Relaxed structures: F-43m BeSe(110) on I41/amd BaCu2O2(100)

6 cells of BeSe(110) on 2 of BaCu2O2(100), with [001] along [001]; the film is strained by +4.1% and −2.8% in the plane and +0.4% along its normal. The learned potential PET-MAD placed the film on the substrate, for up to three pairs of terminations. DFT then relaxed up to 6 Å on each side of the interface, with the rest of the substrate held and the rest of the film rigid, and the same atoms of each slab alone.

The interface (28 Ba, 60 Be, 56 Cu, 56 O and 60 Se atoms), relaxed in r2SCAN+rVV10:
260
Lattice="0 10.027 0 -11.3854 0 0 0 0 50.4" pbc="T T F"
Cu -11.384 0.517 6.548
Cu -5.691 0.517 6.548
Ba -8.539 2.363 6.917
O -5.694 2.365 6.929
Ba -2.847 2.363 6.917
O -0.001 2.365 6.929
Ba -11.382 5.028 6.931
Ba -5.689 5.028 6.931
Cu -9.961 8.655 6.946
Cu -4.268 8.655 6.946
Cu -7.122 8.655 6.95
Cu -1.429 8.655 6.95
O -8.544 4.833 7.091
O -2.851 4.833 7.091
O -5.695 7.541 7.09
O -0.002 7.541 7.09
O -8.541 9.768 7.127
O -2.849 9.768 7.127
Cu -8.539 6.012 8.45
Cu -2.847 6.012 8.45
Cu -5.693 1.603 8.668
Cu -0.001 1.603 8.668
O -5.695 0.151 9.849
O -0.003 0.151 9.849
O -8.54 2.545 9.771
O -2.848 2.545 9.771
Cu -9.972 3.698 9.767
Cu -7.112 3.699 9.767
Cu -4.279 3.698 9.767
Cu -1.419 3.699 9.767
O -5.695 4.87 9.781
O -0.002 4.87 9.781
O -8.538 7.3 9.773
O -2.846 7.3 9.773
Ba -5.693 7.489 9.816
Ba 0 7.489 9.816
Ba -8.539 9.96 9.828
Ba -2.846 9.96 9.828
Cu -5.693 1.253 11.271
Cu 0 1.253 11.271
Cu -8.539 6.267 11.271
Cu -2.846 6.267 11.271
O -5.693 2.403 12.694
O 0 2.403 12.694
Ba -8.539 2.507 12.694
Ba -2.846 2.507 12.694
Ba -5.693 5.013 12.694
Ba 0 5.013 12.694
O -8.539 5.117 12.694
O -2.846 5.117 12.694
O -5.693 7.624 12.694
O 0 7.624 12.694
Cu -9.962 8.774 12.694
Cu -7.116 8.774 12.694
Cu -4.269 8.774 12.694
Cu -1.423 8.774 12.694
O -8.539 9.923 12.694
O -2.846 9.923 12.694
Cu -5.693 1.253 14.117
Cu 0 1.253 14.117
Cu -8.539 6.267 14.117
Cu -2.846 6.267 14.117
Ba -8.539 0 15.541
Ba -2.846 0 15.541
O -5.693 0.104 15.541
O 0 0.104 15.541
O -8.539 2.61 15.541
O -2.846 2.61 15.541
Cu -9.962 3.76 15.541
Cu -7.116 3.76 15.541
Cu -4.269 3.76 15.541
Cu -1.423 3.76 15.541
O -5.693 4.91 15.541
O 0 4.91 15.541
O -8.539 7.417 15.541
O -2.846 7.417 15.541
Ba -5.693 7.52 15.541
Ba 0 7.52 15.541
Cu -5.693 1.253 16.964
Cu 0 1.253 16.964
Cu -8.539 6.267 16.964
Cu -2.846 6.267 16.964
O -5.693 2.403 18.387
O 0 2.403 18.387
Ba -8.539 2.507 18.387
Ba -2.846 2.507 18.387
Ba -5.693 5.013 18.387
Ba 0 5.013 18.387
O -8.539 5.117 18.387
O -2.846 5.117 18.387
O -5.693 7.624 18.387
O 0 7.624 18.387
Cu -9.962 8.774 18.387
Cu -7.116 8.774 18.387
Cu -4.269 8.774 18.387
Cu -1.423 8.774 18.387
O -8.539 9.923 18.387
O -2.846 9.923 18.387
Cu -5.694 1.313 19.847
Cu 0 1.313 19.847
Cu -8.541 6.259 19.813
Cu -2.848 6.277 19.792
Ba -8.54 0 21.218
O -5.684 4.912 21.245
O -0.013 4.912 21.245
O -8.544 7.388 21.246
O -2.851 7.384 21.239
Ba -5.695 7.562 21.224
Ba 0 7.563 21.224
Ba -2.848 10.021 21.204
O -11.382 0.205 21.294
O -5.699 0.206 21.294
O -8.541 2.621 21.285
O -2.849 2.58 21.264
Cu -4.268 3.738 21.271
Cu -1.43 3.738 21.271
Cu -9.972 3.764 21.266
Cu -7.111 3.765 21.266
Cu -2.846 6.055 22.503
Cu -8.537 6.141 22.598
Cu -5.674 1.389 22.697
Cu -0.022 1.389 22.696
O -2.839 4.829 23.81
O -8.524 4.939 23.923
O -2.846 9.845 23.883
O -8.539 9.898 23.937
Ba -5.636 5.113 24.01
Ba -0.065 5.112 24.007
Ba -8.541 2.514 24.06
O -11.38 7.663 24.09
O -5.698 7.663 24.091
Cu -9.949 8.773 24.109
Cu -7.13 8.772 24.109
Ba -2.849 2.379 24.185
Cu -4.324 8.833 24.158
Cu -1.369 8.832 24.157
O -5.664 2.368 24.275
O -0.033 2.369 24.273
Cu -11.166 0.726 25.147
Cu -5.918 0.724 25.148
Se -2.854 4.651 27.148
Se -10.443 4.651 27.215
Se -6.65 4.651 27.216
Se -10.479 9.714 27.166
Se -6.614 9.715 27.166
Se -2.854 9.784 27.166
Be -8.546 8.695 27.456
Be -4.701 8.704 27.524
Be -1.008 8.704 27.525
Be -8.546 3.722 27.737
Be -4.747 3.678 27.697
Be -0.961 3.678 27.696
Be -10.451 5.914 29.039
Be -6.643 5.915 29.039
Be -2.854 5.863 29.028
Se -8.547 7.166 29.035
Be -2.854 0.842 29.08
Be -10.459 0.873 29.068
Be -6.635 0.873 29.068
Se -8.547 2.088 29.124
Se -4.747 2.093 29.14
Se -0.962 2.094 29.14
Se -4.737 7.134 29.051
Se -0.972 7.134 29.051
Be -8.547 3.404 30.944
Be -4.754 3.403 30.947
Be -0.954 3.403 30.947
Se -10.441 4.649 30.912
Se -6.652 4.65 30.912
Se -2.855 4.638 30.917
Be -8.547 8.403 30.917
Be -4.747 8.393 30.919
Be -0.962 8.392 30.919
Se -10.447 9.632 30.915
Se -6.647 9.632 30.915
Se -2.854 9.627 30.933
Be -10.445 0.881 32.748
Be -6.65 0.881 32.748
Be -2.854 0.881 32.748
Se -8.547 2.116 32.748
Se -4.752 2.116 32.748
Se -0.957 2.116 32.748
Be -10.445 5.894 32.748
Be -6.65 5.894 32.748
Be -2.854 5.894 32.748
Se -8.547 7.13 32.748
Se -4.752 7.13 32.748
Se -0.957 7.13 32.748
Be -8.547 3.388 34.579
Be -4.752 3.388 34.579
Be -0.957 3.388 34.579
Se -10.445 4.623 34.579
Se -6.649 4.623 34.579
Se -2.854 4.623 34.579
Be -8.547 8.401 34.579
Be -4.752 8.401 34.579
Be -0.957 8.401 34.579
Se -10.445 9.637 34.579
Se -6.649 9.637 34.579
Se -2.854 9.637 34.579
Be -10.445 0.881 36.41
Be -6.65 0.881 36.41
Be -2.854 0.881 36.41
Se -8.547 2.116 36.41
Se -4.752 2.116 36.41
Se -0.957 2.116 36.41
Be -10.445 5.894 36.41
Be -6.65 5.894 36.41
Be -2.854 5.894 36.41
Se -8.547 7.13 36.41
Se -4.752 7.13 36.41
Se -0.957 7.13 36.41
Be -8.547 3.388 38.241
Be -4.752 3.388 38.241
Be -0.957 3.388 38.241
Se -10.445 4.623 38.24
Se -6.649 4.623 38.24
Se -2.854 4.623 38.24
Be -8.547 8.401 38.241
Be -4.752 8.401 38.241
Be -0.957 8.401 38.241
Se -10.445 9.637 38.24
Se -6.649 9.637 38.24
Se -2.854 9.637 38.24
Be -10.443 0.887 40.046
Be -6.648 0.887 40.046
Be -2.853 0.887 40.046
Be -10.443 5.9 40.046
Be -6.648 5.9 40.046
Be -2.853 5.9 40.046
Se -8.546 2.125 40.069
Se -4.751 2.125 40.069
Se -0.956 2.125 40.069
Se -8.546 7.138 40.069
Se -4.751 7.138 40.069
Se -0.956 7.138 40.069
Be -8.544 3.376 41.945
Be -4.749 3.376 41.945
Be -0.954 3.376 41.945
Se -10.443 4.621 41.883
Se -6.647 4.621 41.883
Se -2.852 4.621 41.883
Be -8.544 8.39 41.945
Be -4.749 8.39 41.945
Be -0.954 8.39 41.945
Se -10.443 9.635 41.883
Se -6.647 9.635 41.883
Se -2.852 9.635 41.883
Be -10.442 1.249 43.3
Be -6.647 1.249 43.3
Be -2.852 1.249 43.3
Be -10.442 6.263 43.3
Be -6.647 6.263 43.3
Be -2.852 6.263 43.3
Se -8.544 2.201 43.83
Se -4.749 2.201 43.83
Se -0.954 2.201 43.83
Se -8.544 7.214 43.83
Se -4.749 7.214 43.83
Se -0.954 7.214 43.83

The strained slab of F-43m BeSe(110) alone (60 Be and 60 Se atoms), relaxed in r2SCAN+rVV10:
120
Lattice="0 10.027 0 -11.3854 0 0 0 0 30.24" pbc="T T F"
Se -10.447 4.72 6.778
Se -6.652 4.72 6.779
Se -2.857 4.72 6.778
Se -10.447 9.733 6.778
Se -6.652 9.733 6.779
Se -2.856 9.733 6.778
Be -8.549 3.762 7.304
Be -4.754 3.762 7.304
Be -0.959 3.762 7.303
Be -8.549 8.776 7.304
Be -4.754 8.776 7.304
Be -0.959 8.776 7.303
Be -10.446 0.895 8.66
Be -6.651 0.894 8.66
Be -2.856 0.895 8.66
Se -8.549 2.136 8.728
Se -4.754 2.136 8.729
Se -0.959 2.136 8.728
Be -10.447 5.908 8.66
Be -6.651 5.908 8.66
Be -2.856 5.908 8.66
Se -8.549 7.149 8.729
Se -4.754 7.149 8.728
Se -0.959 7.149 8.728
Se -10.447 4.655 10.54
Se -6.651 4.655 10.54
Se -2.856 4.655 10.54
Se -10.447 9.669 10.54
Se -6.651 9.669 10.54
Se -2.856 9.669 10.54
Be -8.549 3.415 10.567
Be -4.754 3.415 10.567
Be -0.959 3.415 10.567
Be -8.549 8.428 10.567
Be -4.754 8.428 10.567
Be -0.959 8.428 10.567
Be -10.447 0.901 12.376
Be -6.652 0.901 12.376
Be -2.857 0.901 12.376
Se -8.549 2.136 12.376
Se -4.754 2.136 12.376
Se -0.959 2.136 12.376
Be -10.447 5.914 12.376
Be -6.652 5.914 12.376
Be -2.857 5.914 12.376
Se -8.549 7.15 12.376
Se -4.754 7.15 12.376
Se -0.959 7.15 12.376
Be -8.549 3.408 14.207
Be -4.754 3.408 14.207
Be -0.959 3.408 14.207
Se -10.447 4.643 14.206
Se -6.652 4.643 14.206
Se -2.857 4.643 14.206
Be -8.549 8.421 14.207
Be -4.754 8.421 14.207
Be -0.959 8.421 14.207
Se -10.447 9.656 14.206
Se -6.652 9.656 14.206
Se -2.857 9.656 14.206
Be -10.447 0.901 16.038
Be -6.652 0.901 16.038
Be -2.857 0.901 16.038
Se -8.549 2.136 16.037
Se -4.754 2.136 16.037
Se -0.959 2.136 16.037
Be -10.447 5.914 16.038
Be -6.652 5.914 16.038
Be -2.857 5.914 16.038
Se -8.549 7.15 16.037
Se -4.754 7.15 16.037
Se -0.959 7.15 16.037
Be -8.549 3.408 17.868
Be -4.754 3.408 17.868
Be -0.959 3.408 17.868
Se -10.447 4.643 17.868
Se -6.652 4.643 17.868
Se -2.857 4.643 17.868
Be -8.549 8.421 17.868
Be -4.754 8.421 17.868
Be -0.959 8.421 17.868
Se -10.447 9.656 17.868
Se -6.652 9.656 17.868
Se -2.857 9.656 17.868
Be -10.445 0.906 19.674
Be -6.65 0.906 19.674
Be -2.855 0.906 19.674
Se -8.548 2.144 19.696
Se -4.753 2.144 19.696
Se -0.958 2.144 19.696
Be -10.445 5.92 19.674
Be -6.65 5.92 19.674
Be -2.855 5.92 19.674
Se -8.548 7.158 19.696
Se -4.753 7.158 19.696
Se -0.958 7.158 19.696
Se -10.445 4.641 21.511
Se -6.65 4.641 21.511
Se -2.854 4.641 21.511
Se -10.445 9.655 21.511
Se -6.65 9.655 21.511
Se -2.854 9.655 21.511
Be -8.546 3.396 21.572
Be -4.751 3.396 21.572
Be -0.956 3.396 21.572
Be -8.546 8.409 21.572
Be -4.751 8.409 21.572
Be -0.956 8.409 21.572
Be -10.444 1.269 22.927
Be -6.649 1.269 22.927
Be -2.854 1.269 22.927
Be -10.444 6.282 22.927
Be -6.649 6.282 22.927
Be -2.854 6.282 22.927
Se -8.546 2.221 23.458
Se -4.751 2.221 23.458
Se -0.956 2.221 23.458
Se -8.546 7.234 23.458
Se -4.751 7.234 23.458
Se -0.956 7.234 23.458
